Relaxed structures from a DFT study of Hf on Rh's site at the top of the slip by 1/6[11-2] on (111) in Rh (Fm-3m)

They can include metastable forms and reference structures, such as a clean host or a free molecule. Learned potentials proposed many of the starting structures, and made any amorphous part.

A guest at one site (HfRh119), relaxed in r2SCAN with the slip held:
120
Lattice="8.0634 -4.6554 0 0 9.3109 0 -0.5913 1.2104 22.0072" pbc="T T T"
Rh 5.377 -1.553 1.062
Rh 1.345 0.776 1.062
Rh 4.03 0.776 1.065
Rh 6.719 0.776 1.062
Rh -0.002 3.105 1.066
Rh 2.688 3.104 1.063
Rh 5.377 3.104 1.066
Rh 1.344 5.432 1.062
Rh 4.032 5.432 1.061
Rh 6.72 5.431 1.061
Rh 0 7.759 1.061
Rh 2.688 7.757 1.067
Rh 4.031 -0.775 3.252
Rh 6.72 -0.776 3.257
Rh 0.001 1.553 3.252
Rh 2.688 1.552 3.263
Rh 5.374 1.552 3.252
Rh 1.345 3.878 3.252
Rh 4.031 3.878 3.252
Rh 6.718 3.879 3.255
Rh 0 6.207 3.255
Rh 2.688 6.208 3.257
Rh 5.376 6.207 3.254
Rh 1.345 8.535 3.252
Rh 5.39 -0.007 5.425
Rh 6.716 2.322 5.45
Rh 2.689 4.673 5.425
Rh 5.369 4.655 5.449
Rh -0.018 9.3 5.418
Rh 6.724 -2.332 5.453
Rh 2.689 0.001 5.453
Rh 1.346 2.328 5.454
Rh 4.031 2.327 5.454
Rh 0.006 4.653 5.451
Rh 1.343 6.989 5.453
Rh 4.033 6.99 5.451
Rh 5.379 -1.551 7.643
Rh 1.338 0.773 7.625
Rh 4.034 0.773 7.646
Rh 6.722 0.772 7.638
Rh 0.007 3.104 7.647
Rh 2.686 3.108 7.646
Rh 5.37 3.101 7.645
Rh 1.348 5.433 7.642
Rh 4.029 5.434 7.637
Rh 6.718 5.427 7.636
Rh -0.004 7.759 7.637
Rh 2.691 7.766 7.648
Rh 4.035 -0.796 9.843
Rh 6.716 -0.772 9.829
Rh -0.026 1.561 9.809
Rh 5.403 1.557 9.817
Rh 1.328 3.892 9.839
Rh 4.049 3.901 9.816
Rh 6.725 3.883 9.827
Rh 0 6.207 9.832
Rh 2.689 6.202 9.827
Rh 5.376 6.208 9.832
Rh 1.337 8.507 9.811
Hf 2.685 1.549 9.92
Rh 4.783 -1.903 12.123
Rh 7.473 -1.892 12.111
Rh 0.762 0.44 12.09
Rh 6.124 0.441 12.112
Rh 4.762 2.75 12.108
Rh 7.468 2.763 12.111
Rh 0.744 5.093 12.122
Rh 3.445 5.084 12.111
Rh 6.128 5.086 12.111
Rh 2.098 7.419 12.111
Rh 3.48 0.393 12.181
Rh 2.081 2.817 12.179
Rh 7.477 -3.444 14.292
Rh 3.437 -1.139 14.339
Rh 6.124 -1.118 14.3
Rh 2.097 1.211 14.303
Rh 4.791 1.217 14.317
Rh 7.47 1.215 14.302
Rh 0.732 3.546 14.339
Rh 3.449 3.54 14.316
Rh 6.134 3.541 14.302
Rh 2.094 5.863 14.299
Rh 4.787 5.862 14.303
Rh 0.756 8.198 14.292
Rh 6.129 -2.67 16.492
Rh 2.093 -0.341 16.497
Rh 4.786 -0.342 16.499
Rh 7.469 -0.34 16.496
Rh 0.752 1.984 16.497
Rh 3.44 1.986 16.495
Rh 6.13 1.99 16.498
Rh 2.097 4.315 16.499
Rh 4.788 4.314 16.498
Rh 7.472 4.314 16.491
Rh 0.752 6.643 16.491
Rh 3.44 6.638 16.495
Rh 4.784 -1.895 18.687
Rh 7.471 -1.892 18.688
Rh 0.752 0.434 18.685
Rh 3.441 0.434 18.688
Rh 6.128 0.434 18.688
Rh 2.097 2.762 18.686
Rh 4.784 2.763 18.687
Rh 7.473 2.763 18.687
Rh 0.752 5.091 18.688
Rh 3.441 5.09 18.687
Rh 6.129 5.09 18.689
Rh 2.096 7.417 18.689
Rh 7.472 -3.444 20.879
Rh 3.44 -1.117 20.88
Rh 6.129 -1.117 20.878
Rh 2.096 1.211 20.877
Rh 4.783 1.212 20.881
Rh 7.472 1.211 20.879
Rh 0.754 3.538 20.879
Rh 3.439 3.536 20.88
Rh 6.128 3.538 20.879
Rh 2.096 5.865 20.878
Rh 4.784 5.865 20.879
Rh 0.754 8.194 20.88

A guest at one site (HfRh119), relaxed in r2SCAN with the slip held:
120
Lattice="8.0634 -4.6554 0 0 9.3109 0 -0.5913 1.2104 22.0072" pbc="T T T"
Rh 5.376 -1.552 1.061
Rh 1.344 0.776 1.064
Rh 4.031 0.777 1.057
Rh 6.72 0.776 1.062
Rh 0 3.103 1.057
Rh 2.687 3.103 1.057
Rh 5.375 3.103 1.063
Rh 1.344 5.433 1.061
Rh 4.032 5.431 1.061
Rh 6.72 5.431 1.055
Rh 0.001 7.759 1.055
Rh 2.687 7.759 1.057
Rh 4.048 -0.785 3.227
Rh 1.345 3.898 3.227
Rh 6.703 3.87 3.226
Rh 6.726 -0.778 3.257
Rh 5.371 1.547 3.258
Rh 0.001 1.552 3.254
Rh 2.687 1.551 3.255
Rh 4.026 3.877 3.258
Rh -0.001 6.213 3.258
Rh 2.69 6.213 3.257
Rh 5.379 6.204 3.257
Rh 1.344 8.536 3.254
Rh 2.696 -0.005 5.436
Rh 5.379 -0.004 5.449
Rh 1.345 2.34 5.436
Rh 6.716 2.327 5.45
Rh 2.686 4.66 5.449
Rh 5.373 4.653 5.448
Rh -0.011 9.303 5.429
Rh 6.726 -2.331 5.46
Rh 4.026 2.324 5.46
Rh 0.002 4.659 5.451
Rh 1.345 6.99 5.46
Rh 4.035 6.984 5.452
Rh 5.374 -1.552 7.648
Rh 6.719 0.776 7.646
Rh 5.376 3.104 7.643
Rh 1.343 5.429 7.647
Rh 4.03 5.431 7.646
Rh 6.704 5.43 7.645
Rh -0.008 7.746 7.647
Hf 1.348 0.779 7.691
Rh 4.048 0.774 7.652
Rh -0.01 3.119 7.65
Rh 2.695 3.118 7.65
Rh 2.697 7.744 7.653
Rh 4.022 -0.77 9.836
Rh 6.713 -0.775 9.838
Rh 5.392 1.556 9.832
Rh 1.344 3.869 9.834
Rh 4.044 3.891 9.832
Rh 6.723 3.882 9.821
Rh 0 6.195 9.831
Rh 2.686 6.201 9.838
Rh 5.366 6.214 9.831
Rh -0.032 1.549 9.876
Rh 2.733 1.578 9.877
Rh 1.325 8.508 9.875
Rh 4.786 -1.892 12.117
Rh 7.468 -1.873 12.149
Rh 0.759 0.439 12.127
Rh 3.437 0.425 12.131
Rh 6.122 0.44 12.117
Rh 2.086 2.764 12.131
Rh 4.777 2.758 12.116
Rh 7.475 2.763 12.107
Rh 0.754 5.091 12.117
Rh 3.441 5.081 12.118
Rh 6.13 5.093 12.107
Rh 2.113 7.403 12.149
Rh 7.471 -3.447 14.303
Rh 3.443 -1.12 14.314
Rh 6.127 -1.115 14.303
Rh 2.096 1.21 14.305
Rh 4.784 1.211 14.303
Rh 7.471 1.213 14.297
Rh 0.752 3.542 14.313
Rh 3.441 3.538 14.303
Rh 6.129 3.539 14.297
Rh 2.098 5.865 14.303
Rh 4.786 5.864 14.297
Rh 0.75 8.193 14.302
Rh 6.127 -2.669 16.491
Rh 2.097 -0.342 16.493
Rh 4.785 -0.34 16.493
Rh 7.472 -0.34 16.492
Rh 0.753 1.986 16.492
Rh 3.441 1.987 16.491
Rh 6.129 1.987 16.49
Rh 2.096 4.314 16.491
Rh 4.785 4.314 16.49
Rh 7.471 4.313 16.489
Rh 0.752 6.642 16.492
Rh 3.441 6.64 16.492
Rh 4.785 -1.893 18.684
Rh 7.473 -1.893 18.683
Rh 0.752 0.435 18.682
Rh 3.439 0.435 18.685
Rh 6.129 0.435 18.685
Rh 2.095 2.761 18.684
Rh 4.784 2.762 18.684
Rh 7.473 2.763 18.684
Rh 0.753 5.09 18.683
Rh 3.441 5.089 18.685
Rh 6.128 5.09 18.682
Rh 2.097 7.417 18.685
Rh 7.473 -3.445 20.874
Rh 3.441 -1.118 20.875
Rh 6.127 -1.116 20.878
Rh 2.095 1.211 20.876
Rh 4.785 1.21 20.875
Rh 7.472 1.211 20.875
Rh 0.753 3.539 20.875
Rh 3.442 3.538 20.879
Rh 6.127 3.538 20.874
Rh 2.097 5.866 20.874
Rh 4.784 5.865 20.875
Rh 0.752 8.192 20.878

A guest at one site (HfRh119), relaxed in r2SCAN with the slip held:
120
Lattice="8.0634 -4.6554 0 0 9.3109 0 -0.5913 1.2104 22.0072" pbc="T T T"
Rh 4.049 0.766 1.03
Rh 6.702 5.421 1.031
Rh 1.344 5.452 1.03
Rh 5.38 -1.557 1.062
Rh 1.344 0.776 1.057
Rh 6.726 0.774 1.063
Rh 0 3.104 1.056
Rh 2.687 3.103 1.057
Rh 5.371 3.099 1.062
Rh 4.025 5.429 1.062
Rh -0.002 7.766 1.062
Rh 2.69 7.766 1.063
Rh -0.013 1.544 3.232
Rh 2.7 1.544 3.232
Rh 1.344 3.896 3.232
Rh 4.036 -0.777 3.256
Rh 6.725 -0.779 3.263
Rh 5.379 1.549 3.257
Rh 4.027 3.876 3.264
Rh 6.715 3.879 3.256
Rh 0.001 6.212 3.255
Rh 2.687 6.211 3.256
Rh 5.372 6.204 3.255
Rh 1.344 8.541 3.264
Rh 6.702 -2.327 5.457
Rh 2.697 -0.014 5.459
Rh 5.376 0 5.458
Hf 1.342 2.326 5.453
Rh 4.049 2.328 5.459
Rh 6.72 2.328 5.458
Rh -0.008 4.67 5.456
Rh 2.697 4.671 5.458
Rh 5.375 4.655 5.457
Rh 1.344 6.984 5.458
Rh 4.032 6.983 5.457
Rh -0.009 9.296 5.458
Rh 4.026 0.779 7.648
Rh 1.344 5.426 7.646
Rh 6.725 5.434 7.646
Rh 5.372 -1.547 7.654
Rh 1.344 0.763 7.68
Rh 6.715 0.775 7.656
Rh -0.01 3.109 7.68
Rh 2.698 3.111 7.676
Rh 5.379 3.107 7.655
Rh 4.036 5.432 7.655
Rh 0.002 7.754 7.654
Rh 2.685 7.756 7.656
Rh 4.024 -0.775 9.834
Rh -0.008 1.548 9.847
Rh 2.689 1.553 9.842
Rh 5.373 1.558 9.84
Rh 1.345 3.88 9.842
Rh 6.725 3.881 9.831
Rh -0.003 6.2 9.834
Rh 2.692 6.202 9.839
Rh 5.379 6.211 9.831
Rh 6.705 -0.763 9.876
Rh 4.047 3.888 9.875
Rh 1.35 8.516 9.875
Rh 4.786 -1.894 12.114
Rh 7.475 -1.892 12.125
Rh 0.755 0.435 12.126
Rh 3.442 0.433 12.121
Rh 6.125 0.435 12.123
Rh 2.095 2.761 12.116
Rh 4.785 2.761 12.128
Rh 7.472 2.763 12.114
Rh 0.753 5.092 12.12
Rh 3.439 5.091 12.128
Rh 6.128 5.09 12.111
Rh 2.094 7.415 12.122
Rh 7.471 -3.445 14.299
Rh 3.44 -1.118 14.298
Rh 6.127 -1.117 14.302
Rh 2.097 1.211 14.301
Rh 4.784 1.211 14.303
Rh 7.471 1.21 14.298
Rh 0.754 3.539 14.299
Rh 3.441 3.538 14.302
Rh 6.129 3.539 14.299
Rh 2.096 5.865 14.301
Rh 4.785 5.866 14.3
Rh 0.753 8.194 14.303
Rh 6.128 -2.669 16.488
Rh 2.097 -0.341 16.489
Rh 4.785 -0.342 16.49
Rh 7.474 -0.341 16.487
Rh 0.752 1.987 16.486
Rh 3.439 1.987 16.49
Rh 6.129 1.986 16.488
Rh 2.095 4.313 16.489
Rh 4.784 4.314 16.489
Rh 7.473 4.315 16.489
Rh 0.752 6.642 16.489
Rh 3.44 6.641 16.488
Rh 4.783 -1.894 18.679
Rh 7.472 -1.893 18.68
Rh 0.753 0.433 18.683
Rh 3.441 0.434 18.68
Rh 6.127 0.435 18.683
Rh 2.096 2.763 18.68
Rh 4.785 2.762 18.68
Rh 7.472 2.763 18.679
Rh 0.753 5.09 18.681
Rh 3.442 5.091 18.684
Rh 6.127 5.089 18.679
Rh 2.096 7.418 18.679
Rh 7.472 -3.445 20.868
Rh 3.44 -1.118 20.874
Rh 6.129 -1.117 20.868
Rh 2.096 1.211 20.868
Rh 4.786 1.21 20.873
Rh 7.472 1.21 20.868
Rh 0.753 3.539 20.876
Rh 3.44 3.539 20.868
Rh 6.128 3.538 20.874
Rh 2.096 5.865 20.869
Rh 4.783 5.865 20.874
Rh 0.753 8.196 20.874

A guest at one site (HfRh119), relaxed in r2SCAN with the slip held:
120
Lattice="8.0634 -4.6554 0 0 9.3109 0 -0.5913 1.2104 22.0072" pbc="T T T"
Rh 1.331 0.768 1.039
Rh 4.044 0.768 1.038
Rh 2.688 3.119 1.038
Rh 5.381 -1.552 1.06
Rh 6.723 0.772 1.06
Rh 0.005 3.101 1.067
Rh 5.37 3.1 1.068
Rh 1.346 5.436 1.06
Rh 4.029 5.436 1.06
Rh 6.716 5.427 1.06
Rh -0.005 7.759 1.06
Rh 2.688 7.765 1.068
Rh 4.04 -0.79 3.263
Rh 6.719 -0.776 3.262
Rh -0.019 1.552 3.26
Hf 2.688 1.552 3.261
Rh 5.395 1.552 3.263
Rh 1.334 3.894 3.261
Rh 4.041 3.894 3.262
Rh 6.72 3.879 3.262
Rh 0.001 6.207 3.262
Rh 2.688 6.207 3.262
Rh 5.375 6.207 3.262
Rh 1.335 8.52 3.261
Rh 6.717 -2.324 5.464
Rh 2.689 -0.016 5.487
Rh 5.37 0.003 5.457
Rh 1.332 2.336 5.487
Rh 4.042 2.334 5.487
Rh 6.722 2.332 5.465
Rh 2.688 4.65 5.455
Rh -0.005 4.656 5.464
Rh 5.38 4.656 5.464
Rh 1.345 6.98 5.464
Rh 4.031 6.978 5.464
Rh 0.005 9.315 5.456
Rh 5.368 -1.55 7.653
Rh 1.346 0.777 7.659
Rh 4.031 0.776 7.66
Rh 6.714 0.781 7.654
Rh -0.019 3.113 7.686
Rh 2.687 3.103 7.659
Rh 5.397 3.116 7.686
Rh 1.342 5.424 7.652
Rh 4.033 5.424 7.653
Rh 6.725 5.437 7.654
Rh 2.687 7.738 7.686
Rh 0.007 7.761 7.654
Rh 4.032 -0.777 9.844
Rh 6.719 -0.774 9.84
Rh -0.001 1.549 9.845
Rh 2.689 1.552 9.836
Rh 5.375 1.551 9.844
Rh 1.344 3.88 9.843
Rh 4.031 3.879 9.844
Rh 6.72 3.88 9.838
Rh 0.001 6.208 9.838
Rh 2.689 6.205 9.838
Rh 5.376 6.208 9.838
Rh 1.342 8.536 9.845
Rh 4.784 -1.894 12.117
Rh 7.472 -1.892 12.119
Rh 0.752 0.435 12.118
Rh 3.44 0.434 12.116
Rh 6.129 0.434 12.116
Rh 2.096 2.76 12.114
Rh 4.785 2.762 12.118
Rh 7.472 2.762 12.115
Rh 0.752 5.091 12.117
Rh 3.44 5.091 12.114
Rh 6.129 5.09 12.116
Rh 2.097 7.418 12.12
Rh 7.472 -3.445 14.297
Rh 3.441 -1.117 14.298
Rh 6.129 -1.117 14.298
Rh 2.096 1.211 14.295
Rh 4.784 1.211 14.297
Rh 7.472 1.21 14.297
Rh 0.754 3.538 14.296
Rh 3.439 3.537 14.295
Rh 6.128 3.538 14.297
Rh 2.097 5.865 14.296
Rh 4.785 5.865 14.297
Rh 0.753 8.194 14.298
Rh 6.128 -2.67 16.484
Rh 2.096 -0.343 16.487
Rh 4.785 -0.341 16.484
Rh 7.471 -0.341 16.487
Rh 0.753 1.986 16.484
Rh 3.439 1.987 16.484
Rh 6.129 1.986 16.484
Rh 2.097 4.314 16.484
Rh 4.786 4.314 16.487
Rh 7.471 4.314 16.483
Rh 0.753 6.643 16.484
Rh 3.44 6.642 16.483
Rh 4.784 -1.893 18.679
Rh 7.473 -1.893 18.673
Rh 0.753 0.434 18.673
Rh 3.44 0.435 18.673
Rh 6.13 0.434 18.678
Rh 2.096 2.763 18.681
Rh 4.784 2.763 18.673
Rh 7.472 2.762 18.679
Rh 0.753 5.089 18.673
Rh 3.44 5.089 18.673
Rh 6.127 5.089 18.678
Rh 2.097 7.42 18.678
Rh 7.454 -3.455 20.843
Rh 4.802 1.201 20.842
Rh 2.097 5.886 20.843
Rh 3.442 -1.11 20.875
Rh 6.133 -1.123 20.874
Rh 2.096 1.211 20.869
Rh 7.479 1.208 20.875
Rh 0.753 3.538 20.869
Rh 3.44 3.538 20.869
Rh 6.124 3.533 20.874
Rh 4.777 5.864 20.875
Rh 0.751 8.2 20.875

A guest at one site (HfRh119), relaxed in r2SCAN with the slip held:
120
Lattice="8.0634 -4.6554 0 0 9.3109 0 -0.5913 1.2104 22.0072" pbc="T T T"
Rh 5.376 -1.551 1.067
Hf 1.344 0.775 1.067
Rh 4.049 0.776 1.067
Rh 6.721 0.776 1.066
Rh -0.009 3.119 1.066
Rh 2.696 3.118 1.066
Rh 5.376 3.104 1.067
Rh 1.344 5.431 1.066
Rh 4.031 5.431 1.067
Rh 6.701 5.432 1.066
Rh -0.009 7.745 1.067
Rh 2.697 7.744 1.068
Rh 4.026 -0.773 3.261
Rh 6.714 -0.775 3.268
Rh -0.012 1.559 3.291
Rh 2.701 1.56 3.292
Rh 5.379 1.555 3.269
Rh 1.343 3.874 3.26
Rh 4.037 3.88 3.268
Rh 6.725 3.883 3.261
Rh 0.002 6.203 3.268
Rh 2.686 6.202 3.268
Rh 5.372 6.211 3.267
Rh 1.343 8.52 3.291
Rh 6.702 -2.318 5.494
Rh 2.688 0 5.468
Rh 5.371 0.005 5.463
Rh 1.344 2.327 5.468
Rh 4.049 2.338 5.494
Rh 6.726 2.329 5.463
Rh -0.002 4.649 5.462
Rh 2.69 4.649 5.462
Rh 5.38 4.661 5.462
Rh 1.344 6.963 5.493
Rh 4.025 6.985 5.462
Rh 0 9.311 5.468
Rh 5.373 -1.551 7.655
Rh 1.344 0.775 7.652
Rh 4.032 0.776 7.661
Rh 6.72 0.776 7.655
Rh 0 3.104 7.66
Rh 2.688 3.104 7.661
Rh 5.377 3.105 7.656
Rh 1.344 5.429 7.655
Rh 4.031 5.431 7.655
Rh 6.72 5.431 7.66
Rh 0 7.759 7.66
Rh 2.688 7.76 7.66
Rh 4.031 -0.778 9.835
Rh 6.719 -0.775 9.838
Rh 0.002 1.552 9.835
Rh 2.688 1.552 9.836
Rh 5.376 1.553 9.839
Rh 1.341 3.88 9.833
Rh 4.032 3.88 9.839
Rh 6.72 3.88 9.834
Rh 0.001 6.206 9.838
Rh 2.688 6.206 9.839
Rh 5.376 6.208 9.838
Rh 1.344 8.535 9.836
Rh 4.785 -1.893 12.113
Rh 7.473 -1.894 12.112
Rh 0.752 0.435 12.11
Rh 3.44 0.436 12.114
Rh 6.129 0.434 12.113
Rh 2.098 2.761 12.113
Rh 4.783 2.762 12.114
Rh 7.472 2.763 12.113
Rh 0.752 5.09 12.112
Rh 3.439 5.089 12.113
Rh 6.128 5.09 12.112
Rh 2.097 7.419 12.114
Rh 7.472 -3.445 14.292
Rh 3.441 -1.118 14.292
Rh 6.126 -1.117 14.295
Rh 2.096 1.211 14.292
Rh 4.786 1.21 14.293
Rh 7.472 1.211 14.292
Rh 0.753 3.538 14.292
Rh 3.443 3.54 14.297
Rh 6.128 3.538 14.291
Rh 2.096 5.866 14.291
Rh 4.783 5.866 14.292
Rh 0.753 8.192 14.295
Rh 6.129 -2.669 16.477
Rh 2.096 -0.341 16.477
Rh 4.786 -0.342 16.482
Rh 7.472 -0.342 16.477
Rh 0.752 1.987 16.485
Rh 3.44 1.986 16.477
Rh 6.128 1.986 16.483
Rh 2.096 4.314 16.478
Rh 4.783 4.313 16.483
Rh 7.473 4.314 16.477
Rh 0.753 6.644 16.483
Rh 3.44 6.642 16.483
Rh 3.458 0.425 18.648
Rh 0.753 5.11 18.648
Rh 6.11 5.08 18.648
Rh 4.789 -1.899 18.679
Rh 7.472 -1.894 18.674
Rh 0.753 0.435 18.674
Rh 6.135 0.433 18.68
Rh 2.096 2.762 18.674
Rh 4.78 2.757 18.68
Rh 7.47 2.769 18.68
Rh 3.434 5.088 18.679
Rh 2.098 7.425 18.68
Rh 7.46 -3.453 20.851
Rh 3.445 -1.118 20.873
Rh 6.133 -1.121 20.88
Rh 2.109 1.204 20.85
Rh 4.788 1.206 20.873
Rh 7.474 1.215 20.872
Rh 3.436 3.535 20.881
Rh 6.123 3.538 20.873
Rh 0.753 3.553 20.851
Rh 2.094 5.87 20.873
Rh 4.78 5.862 20.873
Rh 0.753 8.2 20.881
